Relaxed surfaces of TiSe3TeLi3Na (Pnma)

Miller indices refer to the conventional cell with roughly a = 15.0 Å, b = 8.7 Å, c = 6.8 Å. A slab's termination, or an adsorbate's site, needn't be the most stable one. Unless it was free, the lattice is the bulk crystal's, which may come from another functional.

A (101) slab (24 Li, 8 Na, 24 Se, 8 Te and 8 Ti atoms), relaxed in r2SCAN+rVV10:
72
Lattice="8.6662 0 0 0 16.1136 0 0 0 27.5305" pbc="T T F"
Na 4.433 1.235 7.651
Na 4.229 9.658 7.662
Se 4.517 14.576 8.051
Se 8.467 14.552 8.084
Te 6.467 7.598 8.388
Se 2.23 7.786 8.709
Li 4.177 6.265 8.839
Li 0.175 6.435 8.764
Li 2.078 15.324 8.976
Ti 6.528 15.25 9.174
Te 2.155 2.011 9.507
Se 6.499 1.549 9.551
Li 6.537 9.731 10.246
Se 0.19 10.803 10.184
Se 4.153 10.865 10.21
Li 0.165 13.349 10.284
Li 4.13 13.433 10.291
Ti 2.158 9.559 10.383
Li 8.438 2.695 10.7
Li 4.545 2.658 10.805
Ti 6.499 6.539 10.828
Se 8.517 5.283 10.987
Li 2.201 6.404 10.994
Se 4.523 5.23 11.075
Te 6.494 14.055 11.541
Se 2.144 14.519 11.525
Ti 2.16 0.773 11.838
Li 6.478 0.673 11.984
Se 6.509 8.285 12.453
Li 4.533 10.019 12.649
Li 8.504 10.029 12.629
Te 2.176 8.524 12.783
Se 0.138 1.404 12.939
Se 4.165 1.362 12.988
Na 0.013 6.493 13.743
Na 4.346 6.516 13.787
Na 4.319 14.543 13.765
Na 8.652 14.579 13.765
Se 8.498 11.646 14.542
Se 4.472 11.604 14.591
Te 6.51 4.485 14.748
Li 0.2 2.99 14.882
Li 4.171 2.98 14.902
Se 2.176 4.724 15.077
Li 2.145 12.336 15.546
Ti 6.493 12.236 15.692
Se 6.478 14.604 16.006
Te 2.161 15.067 15.99
Li 6.534 6.605 16.537
Se 4.184 7.726 16.544
Se 0.19 7.779 16.456
Ti 2.166 6.47 16.703
Li 0.211 10.351 16.726
Li 4.105 10.314 16.831
Ti 6.491 3.45 17.148
Li 8.463 15.689 17.24
Li 4.498 15.774 17.247
Se 8.486 2.144 17.321
Se 4.523 2.206 17.346
Li 2.204 3.278 17.285
Te 6.488 10.998 18.023
Se 2.166 11.46 17.979
Ti 2.195 13.872 18.356
Li 6.412 13.798 18.554
Li 8.51 6.744 18.692
Se 6.564 5.223 18.821
Li 4.508 6.574 18.766
Te 2.133 5.41 19.142
Se 4.134 14.571 19.446
Se 0.183 14.547 19.479
Na 8.562 3.351 19.869
Na 0.1 11.774 19.88
